Relaxed structures: F-43m BeSe(100) on P-421m AgYTe2(001)

4 cells of BeSe(100) on 1 of AgYTe2(001), with [01-1] along [100]; the film is strained by −2.3% and −2.3% in the plane and +1.9% along its normal. The learned potential PET-MAD placed the film on the substrate, for up to three pairs of terminations. DFT then relaxed up to 6 Å on each side of the interface, with the rest of the substrate held and the rest of the film rigid, and the same atoms of each slab alone.

The interface (10 Ag, 28 Be, 28 Se, 20 Te and 10 Y atoms), relaxed in r2SCAN+rVV10:
96
Lattice="7.1244 0 0 0 7.1244 0 0 0 56" pbc="T T F"
Te 2.019 1.553 7.616
Te 5.11 5.587 7.615
Y 7.122 3.567 8.474
Ag 0.001 0.004 8.976
Ag 3.559 3.57 8.969
Y 3.564 0.001 9.78
Te 5.609 2.054 10.444
Te 1.514 5.077 10.445
Te 2.12 1.442 12.311
Te 5.004 5.682 12.311
Y 0 3.562 12.698
Ag 0 0 13.636
Ag 3.562 3.562 13.636
Y 3.562 0 14.573
Te 5.682 2.12 14.959
Te 1.442 5.004 14.959
Te 2.12 1.442 16.945
Te 5.004 5.682 16.945
Y 0 3.562 17.332
Ag 0 0 18.269
Ag 3.562 3.562 18.269
Y 3.562 0 19.206
Te 5.682 2.12 19.593
Te 1.442 5.004 19.593
Te 2.12 1.442 21.579
Te 5.004 5.682 21.579
Y 0 3.562 21.965
Ag 0 0 22.903
Ag 3.562 3.562 22.903
Y 3.562 0 23.84
Te 5.674 2.141 24.254
Te 1.451 4.983 24.255
Te 2.036 1.426 26.109
Te 5.09 5.698 26.108
Y 0 3.561 26.691
Ag 3.567 3.561 27.417
Ag 0.006 7.115 27.555
Y 3.564 -0.001 28.336
Te 5.512 2.215 28.989
Te 1.618 4.906 28.985
Se 1.792 1.512 29.916
Se 5.337 5.612 29.916
Be 1.792 3.389 31.016
Be 5.336 3.735 31.015
Be 1.781 0.15 31.445
Be 5.348 6.977 31.442
Se 0.002 3.562 32.388
Se 3.564 3.562 32.389
Se 0.002 0.001 32.631
Se 3.565 0.001 32.641
Be 3.558 1.856 33.832
Be 7.121 1.858 33.828
Be 0.008 5.268 33.828
Be 3.571 5.269 33.832
Se 1.777 1.807 35.142
Se 5.342 1.802 35.139
Se 1.787 5.324 35.139
Se 5.351 5.319 35.142
Be 1.783 0.001 36.453
Be 5.345 0.001 36.453
Be 1.783 3.563 36.453
Be 5.345 3.563 36.453
Se 0.002 0.001 37.766
Se 3.564 0.001 37.766
Se 0.002 3.563 37.766
Se 3.564 3.563 37.766
Be 0.002 1.782 39.078
Be 3.564 1.782 39.078
Be 0.002 5.344 39.078
Be 3.564 5.344 39.078
Se 1.783 1.782 40.391
Se 5.345 1.782 40.391
Se 1.783 5.344 40.391
Se 5.345 5.344 40.391
Be 1.783 0.001 41.704
Be 5.345 0.001 41.704
Be 1.783 3.563 41.704
Be 5.345 3.563 41.704
Se 0.002 0 42.995
Se 0.002 3.561 43.017
Se 3.564 3.562 42.995
Se 3.564 7.123 43.017
Be 0.003 1.756 44.311
Be 3.565 1.806 44.309
Be 3.565 5.318 44.311
Be 0.002 5.368 44.309
Se 1.784 1.78 45.632
Se 5.345 1.781 45.631
Se 1.783 5.344 45.631
Se 5.347 5.342 45.632
Be 4.888 0 46.825
Be 1.326 3.562 46.825
Be 5.798 3.561 46.828
Be 2.236 7.124 46.828
Se 0.002 3.56 48.392
Se 3.564 7.123 48.392

The strained slab of F-43m BeSe(100) alone (28 Be and 28 Se atoms), relaxed in r2SCAN+rVV10:
56
Lattice="7.1244 0 0 0 7.1244 0 0 0 32" pbc="T T F"
Se 1.778 1.781 6.662
Se 5.341 5.343 6.663
Be 1.78 0.446 8.216
Be 1.78 3.116 8.216
Be 5.342 4.008 8.216
Be 5.342 6.678 8.216
Se 3.561 0.001 9.43
Se 7.123 0 9.43
Se 3.561 3.563 9.43
Se 7.123 3.563 9.43
Be 3.587 1.782 10.759
Be 7.1 1.782 10.758
Be 0.025 5.344 10.759
Be 3.538 5.344 10.758
Se 1.782 1.783 12.056
Se 5.344 1.783 12.075
Se 1.782 5.345 12.075
Se 5.344 5.345 12.056
Be 1.784 0.002 13.374
Be 5.346 0.002 13.374
Be 1.784 3.564 13.374
Be 5.346 3.564 13.374
Se 0.003 0.002 14.687
Se 3.565 0.002 14.687
Se 0.003 3.564 14.687
Se 3.565 3.564 14.687
Be 0.003 1.783 15.999
Be 3.565 1.783 15.999
Be 0.003 5.345 15.999
Be 3.565 5.345 15.999
Se 1.784 1.783 17.312
Se 5.346 1.783 17.312
Se 1.784 5.345 17.312
Se 5.346 5.345 17.312
Be 1.784 0.002 18.625
Be 5.346 0.002 18.625
Be 1.784 3.564 18.625
Be 5.346 3.564 18.625
Se 0.003 0.001 19.916
Se 3.565 0 19.938
Se 0.003 3.562 19.938
Se 3.565 3.564 19.916
Be 0.004 1.757 21.232
Be 3.566 1.807 21.23
Be 3.566 5.319 21.232
Be 0.003 5.37 21.23
Se 1.785 1.781 22.553
Se 5.346 1.783 22.552
Se 1.784 5.345 22.552
Se 5.348 5.343 22.553
Be 2.237 0 23.749
Be 4.889 0.001 23.745
Be 1.327 3.563 23.745
Be 5.799 3.562 23.749
Se 3.565 -0.001 25.313
Se 0.003 3.562 25.313

The interface (10 Ag, 28 Be, 28 Se, 20 Te and 10 Y atoms), relaxed in r2SCAN+rVV10:
96
Lattice="7.1244 0 0 0 7.1244 0 0 0 53.76" pbc="T T F"
Te 2.019 1.553 6.932
Te 5.11 5.587 6.931
Y 7.122 3.567 7.791
Ag 0.001 0.004 8.293
Ag 3.559 3.57 8.285
Y 3.564 0.001 9.096
Te 5.609 2.054 9.761
Te 1.514 5.077 9.762
Te 2.12 1.442 11.628
Te 5.004 5.682 11.628
Y 0 3.562 12.015
Ag 0 0 12.952
Ag 3.562 3.562 12.952
Y 3.562 0 13.889
Te 5.682 2.12 14.276
Te 1.442 5.004 14.276
Te 2.12 1.442 16.262
Te 5.004 5.682 16.262
Y 0 3.562 16.648
Ag 0 0 17.586
Ag 3.562 3.562 17.586
Y 3.562 0 18.523
Te 5.682 2.12 18.91
Te 1.442 5.004 18.91
Te 2.12 1.442 20.895
Te 5.004 5.682 20.895
Y 0 3.562 21.282
Ag 0 0 22.219
Ag 3.562 3.562 22.219
Y 3.562 0 23.157
Te 5.677 2.122 23.53
Te 1.447 5.012 23.528
Te 2.117 1.452 25.517
Te 4.992 5.722 25.558
Y 7.117 3.584 25.871
Ag 7.051 0.111 26.819
Ag 3.578 3.558 26.811
Y 3.56 0.127 27.819
Te 1.496 5.102 27.976
Te 5.708 2.217 28.133
Be 5.647 0.941 30.245
Be 1.756 4.22 30.247
Se 3.681 0.42 30.749
Se 3.73 4.016 30.851
Se 0.363 0.449 30.96
Se 7.024 4.001 31.056
Be 3.66 2.301 32.229
Be 3.694 5.751 32.224
Be 0.148 2.227 32.311
Be 0.108 5.81 32.296
Se 1.928 2.231 33.586
Se 5.442 2.215 33.567
Se 1.922 5.808 33.569
Se 5.444 5.815 33.574
Be 1.914 0.451 34.891
Be 5.451 0.456 34.895
Be 1.915 4.026 34.885
Be 5.457 4.016 34.876
Se 0.122 0.455 36.197
Se 3.684 0.455 36.197
Se 0.122 4.017 36.197
Se 3.684 4.017 36.197
Be 0.122 2.236 37.51
Be 3.684 2.236 37.51
Be 0.122 5.799 37.51
Be 3.684 5.799 37.51
Se 1.903 2.236 38.822
Se 5.465 2.236 38.822
Se 1.903 5.799 38.822
Se 5.465 5.799 38.822
Be 1.903 0.455 40.135
Be 5.465 0.455 40.135
Be 1.903 4.017 40.135
Be 5.465 4.017 40.135
Se 0.122 0.455 41.448
Se 3.684 0.455 41.448
Se 0.122 4.017 41.448
Se 3.684 4.017 41.448
Be 3.685 2.237 42.744
Be 0.123 5.799 42.744
Be 0.123 2.236 42.755
Be 3.685 5.798 42.755
Se 1.912 2.234 44.056
Se 5.459 2.236 44.058
Se 1.896 5.798 44.058
Se 5.474 5.796 44.056
Be 1.905 0.455 45.388
Be 5.469 0.452 45.385
Be 1.906 4.014 45.385
Be 5.467 4.018 45.388
Se 3.687 0.264 46.745
Se 0.123 0.649 46.746
Se 0.125 3.826 46.745
Se 3.685 4.211 46.746
Be 3.698 2.238 46.845
Be 0.135 5.801 46.845

The strained slab of F-43m BeSe(100) alone (28 Be and 28 Se atoms), relaxed in r2SCAN+rVV10:
56
Lattice="7.1244 0 0 0 7.1244 0 0 0 30.24" pbc="T T F"
Be 5.467 0.46 7.035
Be 1.905 4.021 7.034
Se 0.318 0.458 7.179
Se 3.492 0.459 7.179
Se 3.88 4.021 7.18
Se 7.055 4.021 7.18
Be 0.125 2.239 8.551
Be 3.687 2.24 8.551
Be 0.125 5.802 8.551
Be 3.687 5.802 8.551
Se 1.906 2.249 9.881
Se 5.468 2.235 9.88
Se 1.906 5.797 9.88
Se 5.469 5.811 9.88
Be 1.908 0.461 11.185
Be 5.47 0.461 11.191
Be 1.908 4.023 11.192
Be 5.471 4.023 11.185
Se 0.128 0.463 12.498
Se 3.69 0.463 12.498
Se 0.128 4.025 12.498
Se 3.69 4.025 12.498
Be 0.128 2.244 13.811
Be 3.69 2.244 13.811
Be 0.128 5.806 13.811
Be 3.69 5.806 13.811
Se 1.909 2.244 15.124
Se 5.471 2.244 15.124
Se 1.909 5.806 15.124
Se 5.471 5.806 15.124
Be 1.909 0.463 16.436
Be 5.471 0.463 16.436
Be 1.909 4.025 16.436
Be 5.471 4.025 16.436
Se 0.128 0.463 17.749
Se 3.69 0.463 17.749
Se 0.128 4.025 17.749
Se 3.69 4.025 17.749
Be 3.69 2.245 19.045
Be 0.128 5.807 19.045
Be 0.128 2.244 19.056
Be 3.69 5.806 19.056
Se 1.917 2.242 20.357
Se 5.464 2.243 20.359
Se 1.902 5.806 20.359
Se 5.479 5.804 20.357
Be 1.91 0.463 21.689
Be 5.474 0.46 21.686
Be 1.912 4.022 21.686
Be 5.473 4.026 21.689
Se 3.693 0.272 23.046
Se 0.128 0.657 23.047
Se 0.131 3.834 23.046
Se 3.69 4.219 23.047
Be 3.703 2.246 23.146
Be 0.141 5.808 23.146
